Relaxed structures: P-3m1 AgScSe2(0001) on P3121 BaZnO2(10-10)

6 cells of AgScSe2(0001) on 2 of BaZnO2(10-10), with [01-10] along [0001]; the film is strained by +0.6% and −0.4% in the plane and +0.1% along its normal. The learned potential PET-MAD placed the film on the substrate, for up to three pairs of terminations. DFT then relaxed up to 6 Å on each side of the interface, with the rest of the substrate held and the rest of the film rigid, and the same atoms of each slab alone.

The interface (24 Ag, 24 Ba, 48 O, 24 Sc, 48 Se and 24 Zn atoms), relaxed in r2SCAN+rVV10:
192
Lattice="0 6.7012 0 -11.7255 0 0 0 0 60.48" pbc="T T F"
Ba -10.751 6.277 7.198
Ba -4.889 6.277 7.198
O -7.195 0.009 7.681
O -1.333 0.009 7.681
O -9.625 4.282 8.182
O -3.762 4.282 8.182
Ba -7.984 2.219 8.824
Ba -2.122 2.219 8.824
Zn -8.244 5.579 8.782
Zn -2.381 5.579 8.782
O -9.693 0.324 9.4
O -3.83 0.324 9.4
O -7.486 4.763 10.364
O -1.623 4.763 10.364
Ba -10.692 4.463 10.581
Ba -4.829 4.463 10.581
Zn -10.542 1.115 10.921
Zn -4.679 1.115 10.921
O -6.381 1.979 10.945
O -0.518 1.979 10.945
O -9.287 2.486 11.718
O -3.425 2.486 11.718
Zn -7.574 3.363 11.781
Zn -1.711 3.363 11.781
Ba -7.784 0.011 12.141
Ba -1.921 0.011 12.141
O -10.413 6.441 12.39
O -4.55 6.441 12.39
O -6.682 4.189 13.263
O -0.819 4.189 13.263
Ba -10.821 2.234 13.896
Ba -4.959 2.234 13.896
Zn -11.225 5.584 13.896
Zn -5.362 5.584 13.896
O -6.682 0.278 14.528
O -0.819 0.278 14.528
O -10.398 4.746 15.409
O -4.535 4.746 15.409
Ba -7.78 4.467 15.651
Ba -1.918 4.467 15.651
Zn -7.579 1.117 16.001
Zn -1.716 1.117 16.001
O -9.303 1.955 16.041
O -3.44 1.955 16.041
O -6.371 2.512 16.827
O -0.509 2.512 16.827
Zn -10.51 3.351 16.868
Zn -4.647 3.351 16.868
Ba -10.712 0 17.217
Ba -4.849 0 17.217
O -7.466 6.423 17.46
O -1.604 6.423 17.46
O -9.613 4.189 18.341
O -3.75 4.189 18.341
Ba -7.89 2.234 18.973
Ba -2.027 2.234 18.973
Zn -8.293 5.584 18.973
Zn -2.43 5.584 18.973
O -9.613 0.278 19.605
O -3.75 0.278 19.605
O -7.466 4.746 20.486
O -1.604 4.746 20.486
Ba -10.712 4.467 20.729
Ba -4.849 4.467 20.729
Zn -10.51 1.117 21.078
Zn -4.647 1.117 21.078
O -6.371 1.955 21.119
O -0.509 1.955 21.119
O -9.273 2.507 21.838
O -3.413 2.521 21.836
Zn -7.565 3.36 21.98
Zn -1.698 3.361 21.959
Ba -7.802 6.689 22.222
Ba -1.946 6.679 22.274
O -4.572 6.449 22.548
O -10.468 6.434 22.575
O -6.668 4.24 23.443
O -0.8 4.181 23.452
Ba -10.915 2.15 23.961
Ba -4.925 2.262 23.981
Zn -11.277 5.61 24.119
Zn -5.356 5.613 24.073
O -6.808 0.295 24.613
O -1.101 0.132 24.709
Zn -7.658 1.624 25.55
O -4.441 5.011 25.666
O -9.146 2.65 25.771
O -10.468 5.238 25.833
O -3.376 2.204 26.037
Ba -1.79 4.607 26.008
Ba -7.76 4.894 25.98
Zn -1.73 1.316 26.051
O -0.292 2.513 26.309
O -6.274 2.757 26.351
Ag -4.423 0.247 26.773
Zn -10.508 3.526 26.84
Zn -4.608 3.464 26.937
Ag -10.945 0.4 27.079
Ag -7.198 1.723 28.122
Se -1.368 0.547 29.009
Se -9.201 0.578 29.141
Se -3.372 3.949 29.063
Se -11.065 3.969 29.156
Se -5.167 0.571 29.259
Se -7.195 4.109 29.257
Sc -1.349 2.765 30.523
Sc -11.15 6.211 30.63
Sc -9.147 2.878 30.661
Sc -5.239 2.881 30.684
Sc -7.205 6.241 30.741
Sc -3.238 6.169 30.656
Se -11.142 1.734 32.146
Se -1.326 5.022 32.118
Se -3.247 1.734 32.162
Se -7.205 1.771 32.217
Se -9.194 5.106 32.231
Se -5.209 5.096 32.246
Ag -9.153 2.858 33.936
Ag -5.244 2.858 33.936
Ag -1.336 2.858 33.936
Ag -11.107 6.209 33.936
Ag -7.199 6.209 33.936
Ag -3.29 6.209 33.936
Se -9.153 0.621 35.697
Se -5.244 0.621 35.697
Se -1.336 0.621 35.697
Se -11.107 3.972 35.697
Se -7.199 3.972 35.697
Se -3.29 3.972 35.697
Sc -9.153 2.858 37.235
Sc -5.244 2.858 37.235
Sc -1.336 2.858 37.235
Sc -11.107 6.208 37.235
Sc -7.199 6.208 37.235
Sc -3.29 6.208 37.235
Se -11.107 1.744 38.773
Se -7.199 1.744 38.773
Se -3.29 1.744 38.773
Se -9.153 5.095 38.773
Se -5.244 5.095 38.773
Se -1.336 5.095 38.773
Ag -9.153 2.858 40.535
Ag -5.244 2.858 40.535
Ag -1.336 2.858 40.535
Ag -11.107 6.209 40.535
Ag -7.199 6.209 40.535
Ag -3.29 6.209 40.535
Se -9.153 0.621 42.296
Se -5.244 0.621 42.296
Se -1.336 0.621 42.296
Se -11.107 3.972 42.296
Se -7.199 3.972 42.296
Se -3.29 3.972 42.296
Sc -9.153 2.858 43.835
Sc -5.244 2.858 43.835
Sc -1.336 2.858 43.835
Sc -11.107 6.208 43.835
Sc -7.199 6.208 43.835
Sc -3.29 6.208 43.835
Se -11.107 1.744 45.373
Se -7.199 1.744 45.373
Se -3.29 1.744 45.373
Se -9.153 5.095 45.373
Se -5.244 5.095 45.373
Se -1.336 5.095 45.373
Ag -9.153 2.858 47.134
Ag -5.244 2.858 47.134
Ag -1.336 2.858 47.134
Ag -11.107 6.209 47.134
Ag -7.199 6.209 47.134
Ag -3.29 6.209 47.134
Se -9.15 0.623 48.931
Se -5.241 0.623 48.931
Se -1.333 0.623 48.931
Se -11.104 3.981 48.859
Se -7.196 3.981 48.859
Se -3.287 3.981 48.859
Sc -9.151 2.914 50.367
Sc -5.243 2.914 50.367
Sc -1.334 2.914 50.367
Sc -11.105 6.173 50.461
Sc -7.196 6.173 50.461
Sc -3.288 6.173 50.461
Se -11.103 1.714 51.963
Se -7.195 1.714 51.963
Se -3.286 1.714 51.963
Se -9.15 5.151 51.959
Se -5.242 5.151 51.959
Se -1.333 5.151 51.959
Ag -9.149 2.893 53.283
Ag -5.241 2.893 53.283
Ag -1.332 2.893 53.283

The strained slab of P-3m1 AgScSe2(0001) alone (24 Ag, 24 Sc and 48 Se atoms), relaxed in r2SCAN+rVV10:
96
Lattice="0 6.7012 0 -11.7255 0 0 0 0 40.32" pbc="T T F"
Ag -11.207 6.114 7.402
Ag -3.176 6.113 7.402
Ag -7.192 1.76 7.738
Se -9.219 0.581 8.743
Se -5.165 0.58 8.743
Se -7.192 4.103 8.71
Se -1.33 0.656 8.785
Se -11.118 3.908 8.764
Se -3.268 3.907 8.764
Sc -9.136 2.892 10.209
Sc -5.25 2.892 10.21
Sc -1.33 2.881 10.277
Sc -7.193 6.21 10.258
Sc -11.111 6.158 10.375
Sc -3.276 6.158 10.375
Se -7.193 1.749 11.754
Se -11.091 1.75 11.805
Se -3.295 1.75 11.806
Se -9.13 5.085 11.835
Se -5.256 5.085 11.835
Se -1.331 5.085 11.876
Ag -9.151 2.858 13.571
Ag -5.242 2.858 13.571
Ag -1.334 2.858 13.571
Ag -11.105 6.208 13.571
Ag -7.197 6.208 13.571
Ag -3.288 6.208 13.571
Se -9.151 0.621 15.332
Se -5.243 0.621 15.332
Se -1.334 0.621 15.332
Se -11.105 3.972 15.332
Se -7.197 3.972 15.332
Se -3.288 3.972 15.332
Sc -9.151 2.858 16.87
Sc -5.242 2.858 16.87
Sc -1.334 2.858 16.87
Sc -11.105 6.208 16.87
Sc -7.197 6.208 16.87
Sc -3.288 6.208 16.87
Se -11.105 1.744 18.408
Se -7.197 1.744 18.408
Se -3.288 1.744 18.408
Se -9.151 5.094 18.408
Se -5.242 5.094 18.408
Se -1.334 5.094 18.408
Ag -9.151 2.858 20.17
Ag -5.242 2.858 20.17
Ag -1.334 2.858 20.17
Ag -11.105 6.208 20.17
Ag -7.197 6.208 20.17
Ag -3.288 6.208 20.17
Se -9.151 0.621 21.931
Se -5.243 0.621 21.931
Se -1.334 0.621 21.931
Se -11.105 3.972 21.931
Se -7.197 3.972 21.931
Se -3.288 3.972 21.931
Sc -9.151 2.858 23.469
Sc -5.242 2.858 23.469
Sc -1.334 2.858 23.469
Sc -11.105 6.208 23.469
Sc -7.197 6.208 23.469
Sc -3.288 6.208 23.469
Se -11.105 1.744 25.008
Se -7.197 1.744 25.008
Se -3.288 1.744 25.008
Se -9.151 5.094 25.008
Se -5.242 5.094 25.008
Se -1.334 5.094 25.008
Ag -9.151 2.858 26.769
Ag -5.242 2.858 26.769
Ag -1.334 2.858 26.769
Ag -11.105 6.208 26.769
Ag -7.197 6.208 26.769
Ag -3.288 6.208 26.769
Se -11.103 3.981 28.494
Se -7.194 3.981 28.494
Se -3.286 3.981 28.494
Se -9.148 0.623 28.566
Se -5.239 0.623 28.566
Se -1.331 0.623 28.566
Sc -9.149 2.914 30.002
Sc -5.241 2.914 30.002
Sc -1.333 2.914 30.002
Sc -11.103 6.173 30.096
Sc -7.195 6.173 30.096
Sc -3.286 6.173 30.096
Se -11.101 1.713 31.598
Se -7.193 1.713 31.598
Se -3.284 1.713 31.598
Se -9.149 5.151 31.594
Se -5.24 5.151 31.594
Se -1.332 5.151 31.594
Ag -9.147 2.892 32.918
Ag -5.239 2.892 32.918
Ag -1.33 2.892 32.918

The interface (24 Ag, 24 Ba, 48 O, 24 Sc, 48 Se and 24 Zn atoms), relaxed in r2SCAN+rVV10:
192
Lattice="0 6.7012 0 -11.7255 0 0 0 0 60.48" pbc="T T F"
O -6.508 1.656 6.94
O -0.645 1.656 6.94
Zn -10.591 1.402 7.216
Zn -4.728 1.402 7.216
O -9.21 2.436 7.918
O -3.348 2.436 7.918
Zn -7.434 2.989 7.872
Zn -1.572 2.989 7.872
Ba -7.829 6.457 8.038
Ba -1.966 6.457 8.038
O -10.328 6.549 8.431
O -4.465 6.549 8.431
O -6.747 4.204 9.129
O -0.884 4.204 9.129
Zn -11.223 5.571 9.769
Zn -5.36 5.571 9.769
Ba -10.813 2.254 9.977
Ba -4.95 2.254 9.977
O -6.766 0.233 10.46
O -0.903 0.233 10.46
O -10.477 4.733 11.356
O -4.614 4.733 11.356
Ba -7.785 4.493 11.582
Ba -1.923 4.493 11.582
Zn -7.579 1.11 11.955
Zn -1.716 1.11 11.955
O -9.303 1.955 12.018
O -3.44 1.955 12.018
O -6.371 2.512 12.804
O -0.509 2.512 12.804
Zn -10.51 3.351 12.845
Zn -4.647 3.351 12.845
Ba -10.712 0 13.194
Ba -4.849 0 13.194
O -7.466 6.423 13.436
O -1.604 6.423 13.436
O -9.613 4.189 14.318
O -3.75 4.189 14.318
Ba -7.89 2.234 14.95
Ba -2.027 2.234 14.95
Zn -8.293 5.584 14.95
Zn -2.43 5.584 14.95
O -9.613 0.278 15.582
O -3.75 0.278 15.582
O -7.466 4.746 16.463
O -1.604 4.746 16.463
Ba -10.712 4.467 16.705
Ba -4.849 4.467 16.705
Zn -10.51 1.117 17.055
Zn -4.647 1.117 17.055
O -6.371 1.955 17.095
O -0.509 1.955 17.095
O -9.303 2.512 17.882
O -3.44 2.512 17.882
Zn -7.579 3.351 17.922
Zn -1.716 3.351 17.922
Ba -7.78 0 18.271
Ba -1.918 0 18.271
O -10.398 6.423 18.514
O -4.535 6.423 18.514
O -6.682 4.189 19.395
O -0.819 4.189 19.395
Ba -10.821 2.234 20.027
Ba -4.959 2.234 20.027
Zn -11.225 5.584 20.027
Zn -5.362 5.584 20.027
O -6.682 0.278 20.659
O -0.819 0.278 20.659
O -10.451 4.7 21.532
O -4.53 4.793 21.561
Ba -7.807 4.494 21.781
Ba -1.909 4.461 21.779
Zn -7.59 1.115 22.096
Zn -1.725 1.141 22.117
O -9.351 1.835 22.226
O -3.41 2.074 22.173
O -6.362 2.529 22.881
O -0.532 2.477 23.024
Zn -10.535 3.278 22.981
Zn -4.662 3.421 23.03
Ba -4.766 0.074 23.307
O -7.348 6.438 23.54
O -1.782 6.466 23.543
Ba -10.81 6.589 23.458
O -9.528 4.167 24.314
O -3.835 4.165 24.614
Ba -7.867 2.171 24.999
Zn -8.132 5.537 24.998
Zn -2.448 5.587 25.138
Ba -2.034 2.301 25.151
O -9.489 0.127 25.767
O -3.784 0.28 25.795
O -1.015 4.597 25.971
O -7.459 4.32 26.258
Ba -10.303 4.456 26.778
Ba -5.207 4.827 26.849
Ag -4.394 1.314 27.519
Ag -9.32 0.818 27.779
Ag -1.711 5.099 27.943
Se -1.409 2.65 29.346
Se -9.247 2.739 29.436
Se -5.322 2.697 29.387
Se -7.301 6.092 29.388
Se -11.216 6.088 29.45
Se -3.434 6.08 29.495
Sc -9.228 0.476 30.949
Sc -1.429 0.491 30.936
Sc -11.245 3.798 30.919
Sc -3.325 3.775 30.903
Sc -7.309 3.874 30.895
Sc -5.408 0.468 30.962
Se -9.249 4.921 32.444
Se -5.34 4.905 32.432
Se -11.203 1.582 32.489
Se -7.297 1.611 32.473
Se -3.399 1.58 32.478
Se -1.432 4.926 32.454
Ag -9.251 0.468 34.209
Ag -5.342 0.468 34.209
Ag -1.434 0.468 34.209
Ag -11.205 3.819 34.209
Ag -7.297 3.819 34.209
Ag -3.388 3.819 34.209
Se -9.251 2.705 35.971
Se -5.342 2.705 35.971
Se -1.434 2.705 35.971
Se -11.205 6.056 35.971
Se -7.297 6.056 35.971
Se -3.388 6.056 35.971
Sc -9.251 0.468 37.509
Sc -5.342 0.468 37.509
Sc -1.434 0.468 37.509
Sc -11.205 3.819 37.509
Sc -7.297 3.819 37.509
Sc -3.388 3.819 37.509
Se -11.205 1.582 39.047
Se -7.297 1.582 39.047
Se -3.388 1.582 39.047
Se -9.251 4.933 39.047
Se -5.342 4.933 39.047
Se -1.434 4.933 39.047
Ag -9.251 0.468 40.809
Ag -5.342 0.468 40.809
Ag -1.434 0.468 40.809
Ag -11.205 3.819 40.809
Ag -7.297 3.819 40.809
Ag -3.388 3.819 40.809
Se -9.251 2.705 42.57
Se -5.342 2.705 42.57
Se -1.434 2.705 42.57
Se -11.205 6.056 42.57
Se -7.297 6.056 42.57
Se -3.388 6.056 42.57
Sc -9.251 0.468 44.108
Sc -5.342 0.468 44.108
Sc -1.434 0.468 44.108
Sc -11.205 3.819 44.108
Sc -7.297 3.819 44.108
Sc -3.388 3.819 44.108
Se -11.205 1.582 45.646
Se -7.297 1.582 45.646
Se -3.388 1.582 45.646
Se -9.251 4.933 45.646
Se -5.342 4.933 45.646
Se -1.434 4.933 45.646
Ag -9.251 0.468 47.408
Ag -5.342 0.468 47.408
Ag -1.434 0.468 47.408
Ag -11.205 3.819 47.408
Ag -7.297 3.819 47.408
Ag -3.388 3.819 47.408
Se -9.248 2.696 49.133
Se -5.34 2.696 49.133
Se -1.431 2.696 49.133
Se -11.202 6.054 49.205
Se -7.293 6.054 49.205
Se -3.385 6.054 49.205
Sc -11.204 3.763 50.641
Sc -7.295 3.763 50.641
Sc -3.387 3.763 50.641
Sc -9.249 0.503 50.734
Sc -5.34 0.503 50.734
Sc -1.432 0.503 50.734
Se -11.203 1.526 52.233
Se -7.294 1.526 52.233
Se -3.386 1.526 52.233
Se -9.247 4.963 52.236
Se -5.338 4.963 52.236
Se -1.43 4.963 52.236
Ag -11.201 3.784 53.557
Ag -7.293 3.784 53.557
Ag -3.384 3.784 53.557

The interface (24 Ag, 24 Ba, 48 O, 24 Sc, 48 Se and 24 Zn atoms), relaxed in r2SCAN+rVV10:
192
Lattice="0 6.7012 0 -11.7255 0 0 0 0 60.48" pbc="T T F"
Ba -10.864 4.152 7.071
Ba -5.002 4.152 7.071
O -7.496 4.737 7.11
O -1.633 4.737 7.11
O -6.314 1.936 7.77
O -0.451 1.936 7.77
Zn -10.633 1.004 8.04
Zn -4.771 1.004 8.04
Zn -7.667 3.288 8.344
Zn -1.804 3.288 8.344
O -9.308 2.29 8.528
O -3.445 2.29 8.528
Ba -7.765 6.571 8.738
Ba -1.903 6.571 8.738
O -10.425 6.035 8.849
O -4.562 6.035 8.849
O -6.777 4.135 9.985
O -0.915 4.135 9.985
Zn -11.28 5.524 10.539
Zn -5.418 5.524 10.539
Ba -10.883 2.341 10.677
Ba -5.021 2.341 10.677
O -6.596 0.277 11.231
O -0.734 0.277 11.231
O -10.398 4.746 12.084
O -4.535 4.746 12.084
Ba -7.78 4.467 12.327
Ba -1.918 4.467 12.327
Zn -7.579 1.117 12.676
Zn -1.716 1.117 12.676
O -9.303 1.955 12.717
O -3.44 1.955 12.717
O -6.371 2.512 13.503
O -0.509 2.512 13.503
Zn -10.51 3.351 13.543
Zn -4.647 3.351 13.543
Ba -10.712 0 13.893
Ba -4.849 0 13.893
O -7.466 6.423 14.135
O -1.604 6.423 14.135
O -9.613 4.189 15.016
O -3.75 4.189 15.016
Ba -7.89 2.234 15.648
Ba -2.027 2.234 15.648
Zn -8.293 5.584 15.648
Zn -2.43 5.584 15.648
O -9.613 0.278 16.281
O -3.75 0.278 16.281
O -7.466 4.746 17.162
O -1.604 4.746 17.162
Ba -10.712 4.467 17.404
Ba -4.849 4.467 17.404
Zn -10.51 1.117 17.753
Zn -4.647 1.117 17.753
O -6.371 1.955 17.794
O -0.509 1.955 17.794
O -9.303 2.512 18.58
O -3.44 2.512 18.58
Zn -7.579 3.351 18.621
Zn -1.716 3.351 18.621
Ba -7.78 0 18.97
Ba -1.918 0 18.97
O -10.398 6.423 19.212
O -4.535 6.423 19.212
O -6.682 4.189 20.093
O -0.819 4.189 20.093
Ba -10.821 2.234 20.726
Ba -4.959 2.234 20.726
Zn -11.225 5.584 20.726
Zn -5.362 5.584 20.726
O -0.796 0.278 21.358
O -6.633 0.275 21.477
O -10.357 4.688 22.187
O -4.605 4.712 22.303
Ba -1.929 4.399 22.452
Ba -7.693 4.415 22.598
Zn -1.741 1.122 22.815
O -3.458 1.903 22.754
O -9.242 1.967 22.771
Zn -7.554 1.13 22.965
O -0.447 2.484 23.643
Zn -10.442 3.323 23.673
Ba -10.739 0.029 23.796
Zn -4.575 3.278 23.756
O -6.312 2.466 23.875
Ba -4.928 0.061 24.023
O -1.519 6.403 24.187
O -7.471 6.442 24.444
O -3.239 3.85 25.024
O -9.316 3.996 25.073
Zn -2.55 5.501 25.465
Zn -8.677 5.634 25.712
Ba -1.625 2.162 25.988
O -9.832 0.38 26.141
O -3.475 0.332 26.201
Ba -8.018 2.141 26.153
Ag -11.068 6.18 27.585
Ag -4.933 0.826 27.683
Ag -2.345 6.11 27.914
Se -8.481 5.098 29.11
Se -10.481 1.784 29.244
Se -6.582 1.786 29.237
Se -2.596 1.765 29.344
Se -4.567 5.046 29.263
Se -0.645 4.979 29.342
Sc -8.554 2.913 30.71
Sc -6.562 6.173 30.673
Sc -10.352 6.255 30.733
Sc -4.598 2.863 30.782
Sc -0.631 2.743 30.851
Sc -2.69 6.2 30.898
Se -8.465 0.636 32.264
Se -4.635 0.617 32.319
Se -2.623 3.944 32.348
Se -10.43 3.996 32.295
Se -6.572 3.973 32.275
Se -0.644 0.565 32.352
Ag -8.495 2.841 34.059
Ag -4.586 2.841 34.059
Ag -0.678 2.841 34.059
Ag -10.449 6.191 34.059
Ag -6.541 6.191 34.059
Ag -2.632 6.191 34.059
Se -10.449 1.727 35.821
Se -6.541 1.727 35.821
Se -2.632 1.727 35.821
Se -8.495 5.077 35.821
Se -4.586 5.077 35.821
Se -0.678 5.077 35.821
Sc -8.495 2.841 37.359
Sc -4.586 2.841 37.359
Sc -0.678 2.841 37.359
Sc -10.449 6.191 37.359
Sc -6.541 6.191 37.359
Sc -2.632 6.191 37.359
Se -8.495 0.604 38.897
Se -4.586 0.604 38.897
Se -0.678 0.604 38.897
Se -10.449 3.955 38.897
Se -6.541 3.955 38.897
Se -2.632 3.955 38.897
Ag -8.495 2.841 40.659
Ag -4.586 2.841 40.659
Ag -0.678 2.841 40.659
Ag -10.449 6.191 40.659
Ag -6.541 6.191 40.659
Ag -2.632 6.191 40.659
Se -10.449 1.727 42.42
Se -6.541 1.727 42.42
Se -2.632 1.727 42.42
Se -8.495 5.077 42.42
Se -4.586 5.077 42.42
Se -0.678 5.077 42.42
Sc -8.495 2.841 43.958
Sc -4.586 2.841 43.958
Sc -0.678 2.841 43.958
Sc -10.449 6.191 43.958
Sc -6.541 6.191 43.958
Sc -2.632 6.191 43.958
Se -8.495 0.604 45.496
Se -4.586 0.604 45.496
Se -0.678 0.604 45.496
Se -10.449 3.955 45.496
Se -6.541 3.955 45.496
Se -2.632 3.955 45.496
Ag -8.495 2.841 47.258
Ag -4.586 2.841 47.258
Ag -0.678 2.841 47.258
Ag -10.449 6.191 47.258
Ag -6.541 6.191 47.258
Ag -2.632 6.191 47.258
Se -10.447 1.718 48.983
Se -6.538 1.718 48.983
Se -2.63 1.718 48.983
Se -8.492 5.075 49.055
Se -4.583 5.075 49.055
Se -0.675 5.075 49.055
Sc -8.493 2.785 50.491
Sc -4.585 2.785 50.491
Sc -0.676 2.785 50.491
Sc -10.447 6.226 50.584
Sc -6.539 6.226 50.584
Sc -2.63 6.226 50.584
Se -8.492 0.547 52.083
Se -4.584 0.547 52.083
Se -0.675 0.547 52.083
Se -10.445 3.985 52.087
Se -6.537 3.985 52.087
Se -2.628 3.985 52.087
Ag -8.491 2.806 53.407
Ag -4.583 2.806 53.407
Ag -0.674 2.806 53.407
